Relaxed structures: Pm-3m SrTiO3(100) on F-43m ScNiSb(100)

5 cells of SrTiO3(100) on 4 of ScNiSb(100), with [02-1] along [01-1]; the film is strained by −1.7% and −1.7% in the plane and +1.3% along its normal. The learned potential PET-MAD placed the film on the substrate, for up to three pairs of terminations. DFT then relaxed up to 6 Å on each side of the interface, with the rest of the substrate held and the rest of the film rigid, and the same atoms of each slab alone.

The interface (32 Ni, 75 O, 32 Sb, 32 Sc, 25 Sr and 25 Ti atoms), relaxed in r2SCAN+rVV10:
221
Lattice="0 8.5783 0 -8.5783 0 0 0 0 56" pbc="T T F"
Ni -4.287 2.142 6.514
Ni -8.576 6.431 6.514
Sb -0.002 0.063 7.628
Sb -0.002 4.222 7.634
Sb -4.291 4.352 7.628
Sb -4.291 8.511 7.634
Sc -6.446 2.144 7.758
Sc -2.136 2.144 7.759
Sc -6.425 6.433 7.759
Sc -2.156 6.433 7.758
Ni -6.432 4.287 9.244
Ni -2.144 4.288 9.245
Ni -6.433 8.577 9.245
Ni -2.143 8.576 9.244
Sc -4.289 0.002 10.713
Sb -6.439 2.143 10.745
Sb -2.142 2.142 10.745
Sc -4.288 4.286 10.713
Sc 0 4.291 10.713
Sb -6.431 6.431 10.745
Sb -2.15 6.433 10.745
Sc -8.577 8.575 10.713
Ni -4.289 2.145 12.23
Ni 0 2.145 12.23
Ni -4.289 6.434 12.23
Ni 0 6.434 12.23
Sb -4.289 0 13.747
Sb 0 0 13.747
Sc -6.434 2.145 13.747
Sc -2.145 2.145 13.747
Sb -4.289 4.289 13.747
Sb 0 4.289 13.747
Sc -6.434 6.434 13.747
Sc -2.145 6.434 13.747
Ni -6.434 0 15.263
Ni -2.145 0 15.263
Ni -6.434 4.289 15.263
Ni -2.145 4.289 15.263
Sc -4.289 0 16.78
Sc 0 0 16.78
Sb -6.434 2.145 16.78
Sb -2.145 2.145 16.78
Sc -4.289 4.289 16.78
Sc 0 4.289 16.78
Sb -6.434 6.434 16.78
Sb -2.145 6.434 16.78
Ni -4.289 2.145 18.296
Ni 0 2.145 18.296
Ni -4.289 6.434 18.296
Ni 0 6.434 18.296
Sb -4.289 0 19.813
Sb 0 0 19.813
Sc -6.434 2.145 19.813
Sc -2.145 2.145 19.813
Sb -4.289 4.289 19.813
Sb 0 4.289 19.813
Sc -6.434 6.434 19.813
Sc -2.145 6.434 19.813
Ni -6.434 0 21.329
Ni -2.145 0 21.329
Ni -6.434 4.289 21.329
Ni -2.145 4.289 21.329
Sc -4.289 0 22.846
Sc 0 0 22.846
Sb -6.434 2.145 22.846
Sb -2.145 2.145 22.846
Sc -4.289 4.289 22.846
Sc 0 4.289 22.846
Sb -6.434 6.434 22.846
Sb -2.145 6.434 22.846
Ni -4.289 2.145 24.362
Ni 0 2.145 24.362
Ni -4.289 6.434 24.362
Ni 0 6.434 24.362
Sc -2.137 2.124 25.828
Sc -6.443 2.166 25.828
Sc -6.433 6.441 25.843
Sc -2.147 6.427 25.844
Sb -4.289 0.005 25.917
Sb -4.291 4.285 25.917
Sb -0.003 4.301 25.909
Sb -8.577 8.566 25.909
Ni -6.44 0.012 27.353
Ni -6.446 4.324 27.411
Ni -2.141 4.278 27.353
Ni -2.135 8.544 27.411
Sb -6.53 2.095 28.757
Sb -2.054 2.196 28.757
Sb -2.224 6.305 28.818
Sb -6.36 6.564 28.817
Sc -4.096 0.197 29.147
Sc -4.488 4.094 29.148
Sc -8.44 4.466 29.176
Sc -0.144 8.403 29.177
Ni -0.003 2.146 30.184
Ni -4.292 6.435 30.181
O -3.535 0.363 31.22
O -5.054 3.928 31.221
O -7.864 4.723 31.209
O -0.724 8.146 31.209
Ti -1.856 1.299 31.718
Ti -6.731 2.995 31.719
Ti -0.005 6.435 31.732
O -5.961 1.334 31.995
O -0.006 2.145 32.016
O -2.629 2.958 31.994
Ti -3.357 4.727 31.951
O -1.722 5.565 32.018
O -6.866 7.304 32.017
Ti -5.231 8.144 31.951
O -4.295 6.435 32.058
O -1.835 1.001 33.626
O -6.754 3.292 33.626
Sr -7.782 0.451 33.707
Sr -0.807 3.841 33.707
O -0.005 6.435 33.675
Sr -4.295 2.146 33.823
O -3.627 4.649 33.796
Sr -6.006 5.659 33.816
Sr -2.583 7.212 33.815
O -4.963 8.22 33.796
O -6.04 1.302 35.649
O -0.005 2.146 35.573
O -2.549 2.989 35.649
Ti -1.729 1.267 35.728
Ti -6.861 3.026 35.728
O -7.731 4.73 35.728
O -1.729 5.571 35.671
O -4.295 6.435 35.738
Ti -0.006 6.435 35.731
O -6.861 7.3 35.671
O -0.858 8.14 35.728
O -3.441 0.455 35.801
O -5.149 3.836 35.801
Ti -3.443 4.707 35.76
Ti -5.146 8.164 35.76
Sr -7.726 0.43 37.68
O -1.721 1.288 37.68
Sr -4.295 2.146 37.68
O -6.868 3.004 37.68
Sr -0.863 3.862 37.68
O -3.437 4.72 37.68
Sr -6.01 5.577 37.68
O -0.006 6.435 37.68
Sr -2.579 7.293 37.68
O -5.152 8.151 37.68
O -3.437 0.43 39.656
O -6.01 1.288 39.656
Ti -1.721 1.288 39.656
O -0.006 2.146 39.656
Ti -6.868 3.004 39.656
O -2.579 3.004 39.656
O -5.152 3.862 39.656
O -7.726 4.72 39.656
Ti -3.437 4.72 39.656
O -1.721 5.577 39.656
O -4.295 6.435 39.656
Ti -0.006 6.435 39.656
O -6.868 7.293 39.656
Ti -5.152 8.151 39.656
O -0.863 8.151 39.656
Sr -7.726 0.43 41.632
O -1.721 1.288 41.632
Sr -4.295 2.146 41.632
O -6.868 3.004 41.632
Sr -0.863 3.862 41.632
O -3.437 4.72 41.632
Sr -6.01 5.577 41.632
O -0.006 6.435 41.632
Sr -2.579 7.293 41.632
O -5.152 8.151 41.632
O -3.437 0.43 43.608
O -6.01 1.288 43.608
Ti -1.721 1.288 43.608
O -0.006 2.146 43.608
Ti -6.868 3.004 43.608
O -2.579 3.004 43.608
O -5.152 3.862 43.608
O -7.726 4.72 43.608
Ti -3.437 4.72 43.608
O -1.721 5.577 43.608
O -4.295 6.435 43.608
Ti -0.006 6.435 43.608
O -6.868 7.293 43.608
Ti -5.152 8.151 43.608
O -0.863 8.151 43.608
Sr -7.721 0.432 45.529
Sr -4.29 2.148 45.529
Sr -0.859 3.864 45.529
Sr -6.006 5.579 45.529
Sr -2.574 7.295 45.529
O -1.722 1.287 45.564
O -6.869 3.002 45.564
O -3.438 4.718 45.564
O -0.007 6.434 45.564
O -5.154 8.149 45.564
O -3.437 0.428 47.548
O -6.013 1.285 47.549
O -0.006 2.143 47.548
O -2.582 3.001 47.549
O -5.153 3.859 47.548
O -7.729 4.717 47.549
O -1.721 5.575 47.548
O -4.298 6.432 47.549
O -6.868 7.29 47.548
O -0.866 8.148 47.549
Ti -1.717 1.291 47.59
Ti -6.864 3.007 47.59
Ti -3.432 4.722 47.59
Ti -0.001 6.438 47.59
Ti -5.148 8.154 47.59
Sr -7.721 0.434 49.331
Sr -4.289 2.15 49.331
Sr -0.858 3.865 49.331
Sr -6.005 5.581 49.331
Sr -2.574 7.297 49.331
O -1.723 1.285 49.517
O -6.87 3 49.517
O -3.439 4.716 49.517
O -0.007 6.432 49.517
O -5.154 8.147 49.517

The strained slab of Pm-3m SrTiO3(100) alone (75 O, 25 Sr and 25 Ti atoms), relaxed in r2SCAN+rVV10:
125
Lattice="0 8.5783 0 -8.5783 0 0 0 0 32" pbc="T T F"
O -3.425 0.421 7.145
O -5.998 1.282 7.145
O -8.572 2.137 7.145
O -2.567 2.998 7.143
O -5.141 3.852 7.145
O -7.714 4.713 7.145
O -1.709 5.568 7.146
O -4.282 6.429 7.143
O -6.856 7.284 7.146
O -0.851 8.145 7.144
Ti -1.736 1.298 7.236
Ti -6.884 3.014 7.236
Ti -3.452 4.729 7.236
Ti -0.021 6.445 7.236
Ti -5.168 8.16 7.236
Sr -7.731 0.433 8.989
Sr -4.3 2.148 8.988
Sr -0.869 3.864 8.991
Sr -6.015 5.58 8.988
Sr -2.584 7.295 8.987
O -1.72 1.288 9.093
O -6.867 3.003 9.094
O -3.436 4.718 9.093
O -0.005 6.435 9.094
O -5.151 8.149 9.094
O -3.439 0.432 11.07
O -6.012 1.29 11.07
Ti -1.723 1.288 11.082
O -0.007 2.148 11.07
Ti -6.87 3.003 11.082
O -2.581 3.006 11.07
O -5.154 3.863 11.07
O -7.728 4.722 11.07
Ti -3.439 4.719 11.082
O -1.723 5.579 11.07
O -4.296 6.437 11.07
Ti -0.007 6.434 11.083
O -6.87 7.295 11.07
Ti -5.154 8.15 11.082
O -0.865 8.153 11.07
Sr -7.728 0.431 13.029
O -1.723 1.289 13.029
Sr -4.297 2.147 13.029
O -6.87 3.005 13.029
Sr -0.866 3.863 13.029
O -3.439 4.721 13.029
Sr -6.012 5.578 13.029
O -0.008 6.436 13.029
Sr -2.581 7.294 13.029
O -5.155 8.152 13.029
O -3.439 0.431 15.005
O -6.012 1.289 15.005
Ti -1.723 1.289 15.005
O -0.008 2.147 15.005
Ti -6.87 3.005 15.005
O -2.581 3.005 15.005
O -5.155 3.863 15.005
O -7.728 4.721 15.005
Ti -3.439 4.721 15.005
O -1.723 5.578 15.005
O -4.297 6.436 15.005
Ti -0.008 6.436 15.005
O -6.87 7.294 15.005
Ti -5.155 8.152 15.005
O -0.866 8.152 15.005
Sr -7.728 0.431 16.981
O -1.723 1.289 16.981
Sr -4.297 2.147 16.981
O -6.87 3.005 16.981
Sr -0.866 3.863 16.981
O -3.439 4.721 16.981
Sr -6.012 5.578 16.981
O -0.008 6.436 16.981
Sr -2.581 7.294 16.981
O -5.155 8.152 16.981
O -3.439 0.431 18.956
O -6.012 1.289 18.956
Ti -1.723 1.289 18.956
O -0.008 2.147 18.956
Ti -6.87 3.005 18.956
O -2.581 3.005 18.956
O -5.155 3.863 18.956
O -7.728 4.721 18.956
Ti -3.439 4.721 18.956
O -1.723 5.578 18.956
O -4.297 6.436 18.956
Ti -0.008 6.436 18.956
O -6.87 7.294 18.956
Ti -5.155 8.152 18.956
O -0.866 8.152 18.956
Sr -7.723 0.433 20.878
O -1.724 1.288 20.913
Sr -4.292 2.149 20.878
O -6.871 3.003 20.913
Sr -0.861 3.865 20.878
O -3.44 4.719 20.913
Sr -6.008 5.58 20.878
O -0.009 6.434 20.913
Sr -2.576 7.296 20.878
O -5.156 8.15 20.913
O -3.439 0.429 22.897
O -6.015 1.286 22.898
Ti -1.719 1.292 22.939
O -0.008 2.144 22.897
Ti -6.866 3.008 22.939
O -2.584 3.002 22.898
O -5.155 3.86 22.897
O -7.731 4.718 22.898
Ti -3.434 4.723 22.939
O -1.724 5.576 22.897
O -4.3 6.433 22.898
Ti -0.003 6.439 22.939
O -6.87 7.291 22.897
O -0.868 8.149 22.898
Ti -5.15 8.155 22.939
Sr -7.723 0.435 24.68
Sr -4.292 2.151 24.68
Sr -0.86 3.866 24.68
Sr -6.007 5.582 24.68
Sr -2.576 7.298 24.68
O -1.725 1.286 24.866
O -6.872 3.001 24.866
O -3.441 4.717 24.866
O -0.009 6.433 24.866
O -5.157 8.148 24.866

The interface (32 Ni, 75 O, 32 Sb, 32 Sc, 25 Sr and 25 Ti atoms), relaxed in r2SCAN+rVV10:
221
Lattice="0 8.5783 0 -8.5783 0 0 0 0 57.6" pbc="T T F"
Ni -4.287 2.142 7.072
Ni -8.576 6.431 7.072
Sb -0.002 0.063 8.187
Sb -0.002 4.222 8.192
Sb -4.291 4.352 8.187
Sb -4.291 8.511 8.192
Sc -6.446 2.144 8.317
Sc -2.136 2.144 8.317
Sc -6.425 6.433 8.317
Sc -2.156 6.433 8.317
Ni -6.432 4.287 9.803
Ni -2.144 4.288 9.803
Ni -6.433 8.577 9.803
Ni -2.143 8.576 9.803
Sc -4.289 0.002 11.272
Sb -6.439 2.143 11.304
Sb -2.142 2.142 11.304
Sc -4.288 4.286 11.272
Sc 0 4.291 11.272
Sb -6.431 6.431 11.304
Sb -2.15 6.433 11.304
Sc -8.577 8.575 11.272
Ni -4.289 2.145 12.789
Ni 0 2.145 12.789
Ni -4.289 6.434 12.789
Ni 0 6.434 12.789
Sb -4.289 0 14.306
Sb 0 0 14.306
Sc -6.434 2.145 14.306
Sc -2.145 2.145 14.306
Sb -4.289 4.289 14.306
Sb 0 4.289 14.306
Sc -6.434 6.434 14.306
Sc -2.145 6.434 14.306
Ni -6.434 0 15.822
Ni -2.145 0 15.822
Ni -6.434 4.289 15.822
Ni -2.145 4.289 15.822
Sc -4.289 0 17.338
Sc 0 0 17.338
Sb -6.434 2.145 17.338
Sb -2.145 2.145 17.338
Sc -4.289 4.289 17.338
Sc 0 4.289 17.338
Sb -6.434 6.434 17.338
Sb -2.145 6.434 17.338
Ni -4.289 2.145 18.855
Ni 0 2.145 18.855
Ni -4.289 6.434 18.855
Ni 0 6.434 18.855
Sb -4.289 0 20.371
Sb 0 0 20.371
Sc -6.434 2.145 20.371
Sc -2.145 2.145 20.371
Sb -4.289 4.289 20.371
Sb 0 4.289 20.371
Sc -6.434 6.434 20.371
Sc -2.145 6.434 20.371
Ni -6.434 0 21.888
Ni -2.145 0 21.888
Ni -6.434 4.289 21.888
Ni -2.145 4.289 21.888
Sc -4.289 0 23.404
Sc 0 0 23.404
Sb -6.434 2.145 23.404
Sb -2.145 2.145 23.404
Sc -4.289 4.289 23.404
Sc 0 4.289 23.404
Sb -6.434 6.434 23.404
Sb -2.145 6.434 23.404
Ni -4.289 2.145 24.921
Ni 0 2.145 24.921
Ni -4.289 6.434 24.921
Ni 0 6.434 24.921
Sb -4.287 0.005 26.426
Sc -6.44 2.149 26.438
Sb -4.289 4.281 26.405
Sb -0.003 4.297 26.405
Sc -6.429 6.43 26.438
Sb -0.004 8.573 26.426
Sc -2.135 2.146 26.464
Sc -2.155 6.432 26.465
Ni -6.435 0.001 27.929
Ni -6.435 4.289 27.885
Ni -2.146 4.29 27.9
Ni -2.146 0 27.966
Sc -4.298 0.006 29.402
Sc -4.279 4.175 29.378
Sc -0.015 4.404 29.378
Sc -8.573 8.573 29.402
Sb -6.431 2.143 29.488
Sb -6.442 6.437 29.487
Sb -2.101 2.159 29.587
Sb -2.194 6.419 29.589
Ni -8.47 2.661 30.954
Ni -4.406 5.917 30.954
O -8.215 3.408 32.672
O -4.675 5.171 32.672
O -6.448 0 32.867
O -3.071 1.627 32.896
Sr -5.617 2.544 32.898
Sr -2.157 4.29 32.876
Sr -7.274 6.037 32.898
O -1.244 6.953 32.897
Sr -0.505 0.804 33.069
Sr -3.812 7.776 33.071
Ti -6.447 0.001 34.736
O -6.446 4.29 34.659
O -7.319 1.728 34.768
Ti -3.032 1.732 34.76
O -1.301 2.588 34.774
Ti -8.164 3.435 34.789
O -3.886 3.444 34.752
Ti -4.728 5.146 34.79
O -0.429 5.136 34.752
O -3.014 5.992 34.775
Ti -1.283 6.849 34.76
O -5.574 6.851 34.768
O -2.158 0.001 34.894
O -4.745 0.863 34.876
O -8.149 7.717 34.877
O -8.14 3.45 36.728
O -4.754 5.13 36.728
O -6.447 0.001 36.8
Sr -0.449 0.837 36.803
O -3.015 1.761 36.799
Sr -5.582 2.541 36.795
Sr -2.157 4.29 36.791
Sr -7.312 6.039 36.795
O -1.3 6.819 36.799
Sr -3.867 7.744 36.803
Ti -6.447 0.001 38.737
O -2.158 0.001 38.737
O -4.731 0.859 38.737
O -7.305 1.716 38.737
Ti -3.016 1.716 38.737
O -1.3 2.574 38.737
Ti -8.162 3.432 38.737
O -3.873 3.432 38.737
O -6.447 4.29 38.737
Ti -4.731 5.148 38.737
O -0.442 5.148 38.737
O -3.016 6.006 38.737
O -5.589 6.863 38.737
Ti -1.3 6.863 38.737
O -8.162 7.721 38.737
O -6.447 0.001 40.713
Sr -0.442 0.859 40.713
O -3.016 1.716 40.713
Sr -5.589 2.574 40.713
O -8.162 3.432 40.713
Sr -2.158 4.29 40.713
O -4.731 5.148 40.713
Sr -7.305 6.006 40.713
O -1.3 6.863 40.713
Sr -3.873 7.721 40.713
Ti -6.447 0.001 42.688
O -2.158 0.001 42.688
O -4.731 0.859 42.688
O -7.305 1.716 42.688
Ti -3.016 1.716 42.688
O -1.3 2.574 42.688
Ti -8.162 3.432 42.688
O -3.873 3.432 42.688
O -6.447 4.29 42.688
Ti -4.731 5.148 42.688
O -0.442 5.148 42.688
O -3.016 6.006 42.688
O -5.589 6.863 42.688
Ti -1.3 6.863 42.688
O -8.162 7.721 42.688
O -6.447 0.001 44.664
Sr -0.442 0.859 44.664
O -3.016 1.716 44.664
Sr -5.589 2.574 44.664
O -8.162 3.432 44.664
Sr -2.158 4.29 44.664
O -4.731 5.148 44.664
Sr -7.305 6.006 44.664
O -1.3 6.863 44.664
Sr -3.873 7.721 44.664
O -2.153 0.003 46.626
O -4.728 0.86 46.627
O -7.3 1.719 46.626
Ti -3.022 1.713 46.605
O -1.297 2.576 46.627
Ti -8.169 3.428 46.605
O -3.869 3.434 46.626
O -6.444 4.291 46.627
Ti -4.738 5.144 46.605
O -0.438 5.15 46.626
O -3.013 6.007 46.627
O -5.585 6.866 46.626
Ti -1.306 6.86 46.605
O -8.159 7.723 46.627
Ti -6.453 8.575 46.605
O -6.444 0.001 48.593
O -3.013 1.716 48.593
O -8.16 3.432 48.593
O -4.728 5.147 48.593
O -1.297 6.863 48.593
Sr -0.444 0.858 48.687
Sr -5.591 2.574 48.687
Sr -2.159 4.289 48.687
Sr -7.306 6.005 48.687
Sr -3.875 7.721 48.687
Ti -6.455 0 50.449
Ti -3.023 1.716 50.449
Ti -8.17 3.431 50.449
Ti -4.739 5.147 50.449
Ti -1.308 6.862 50.449
O -2.148 0.002 50.554
O -4.721 0.859 50.553
O -7.295 1.717 50.554
O -1.29 2.574 50.553
O -3.863 3.433 50.554
O -6.437 4.29 50.553
O -0.432 5.149 50.554
O -3.005 6.006 50.553
O -5.579 6.864 50.554
O -8.152 7.721 50.553

The strained slab of Pm-3m SrTiO3(100) alone (75 O, 25 Sr and 25 Ti atoms), relaxed in r2SCAN+rVV10:
125
Lattice="0 8.5783 0 -8.5783 0 0 0 0 32" pbc="T T F"
O -6.45 0.001 7.133
O -3.019 1.716 7.133
O -8.166 3.432 7.133
O -4.735 5.148 7.133
O -1.303 6.863 7.133
Sr -0.445 0.861 7.32
Sr -5.592 2.577 7.32
Sr -2.161 4.292 7.32
Sr -7.308 6.008 7.32
Sr -3.877 7.723 7.32
Ti -6.451 0.003 9.063
O -2.162 0.001 9.104
O -4.735 0.859 9.104
O -7.309 1.717 9.104
Ti -3.019 1.718 9.063
O -1.303 2.574 9.104
Ti -8.166 3.434 9.063
O -3.877 3.432 9.104
O -6.45 4.29 9.104
Ti -4.735 5.149 9.063
O -0.446 5.148 9.104
O -3.019 6.005 9.104
O -5.593 6.864 9.104
Ti -1.304 6.865 9.063
O -8.166 7.721 9.104
O -6.451 0.002 11.082
Sr -0.444 0.86 11.121
O -3.019 1.717 11.082
Sr -5.591 2.576 11.121
O -8.166 3.433 11.082
Sr -2.16 4.292 11.121
O -4.735 5.148 11.082
Sr -7.307 6.007 11.121
O -1.304 6.864 11.082
Sr -3.876 7.723 11.121
Ti -6.45 0.002 13.046
O -2.161 0.002 13.046
O -4.735 0.86 13.046
O -7.308 1.718 13.046
Ti -3.019 1.718 13.046
O -1.303 2.575 13.046
Ti -8.166 3.433 13.046
O -3.877 3.433 13.046
O -6.45 4.291 13.046
Ti -4.735 5.149 13.046
O -0.446 5.149 13.046
O -3.019 6.007 13.046
O -5.593 6.865 13.046
Ti -1.303 6.865 13.046
O -8.166 7.722 13.046
O -6.45 0.002 15.021
Sr -0.446 0.86 15.021
O -3.019 1.718 15.021
Sr -5.593 2.575 15.021
O -8.166 3.433 15.021
Sr -2.161 4.291 15.021
O -4.735 5.149 15.021
Sr -7.308 6.007 15.021
O -1.303 6.865 15.021
Sr -3.877 7.722 15.021
Ti -6.45 0.002 16.997
O -2.161 0.002 16.997
O -4.735 0.86 16.997
O -7.308 1.718 16.997
Ti -3.019 1.718 16.997
O -1.303 2.575 16.997
Ti -8.166 3.433 16.997
O -3.877 3.433 16.997
O -6.45 4.291 16.997
Ti -4.735 5.149 16.997
O -0.446 5.149 16.997
O -3.019 6.007 16.997
O -5.593 6.865 16.997
Ti -1.303 6.865 16.997
O -8.166 7.722 16.997
O -6.45 0.002 18.973
Sr -0.446 0.86 18.973
O -3.019 1.718 18.973
Sr -5.593 2.575 18.973
O -8.166 3.433 18.973
Sr -2.161 4.291 18.973
O -4.735 5.149 18.973
Sr -7.308 6.007 18.973
O -1.303 6.865 18.973
Sr -3.877 7.722 18.973
O -2.157 0.004 20.934
O -4.732 0.861 20.935
O -7.304 1.72 20.934
Ti -3.026 1.714 20.914
O -1.3 2.577 20.935
Ti -8.172 3.43 20.914
O -3.873 3.436 20.934
O -6.447 4.293 20.935
Ti -4.741 5.145 20.914
O -0.441 5.151 20.934
O -3.016 6.008 20.935
O -5.588 6.867 20.934
Ti -1.31 6.861 20.914
O -8.163 7.724 20.935
Ti -6.457 8.576 20.914
O -6.448 0.002 22.902
O -3.016 1.717 22.902
O -8.163 3.433 22.902
O -4.732 5.149 22.902
O -1.301 6.864 22.902
Sr -0.447 0.859 22.996
Sr -5.594 2.575 22.996
Sr -2.163 4.291 22.996
Sr -7.31 6.006 22.996
Sr -3.878 7.722 22.996
Ti -6.458 0.001 24.758
Ti -3.027 1.717 24.758
Ti -8.174 3.432 24.758
Ti -4.743 5.148 24.758
Ti -1.311 6.864 24.758
O -2.151 0.003 24.862
O -4.724 0.86 24.862
O -7.298 1.718 24.862
O -1.293 2.575 24.862
O -3.867 3.434 24.862
O -6.44 4.291 24.862
O -0.436 5.15 24.862
O -3.009 6.007 24.862
O -5.583 6.865 24.862
O -8.156 7.723 24.862
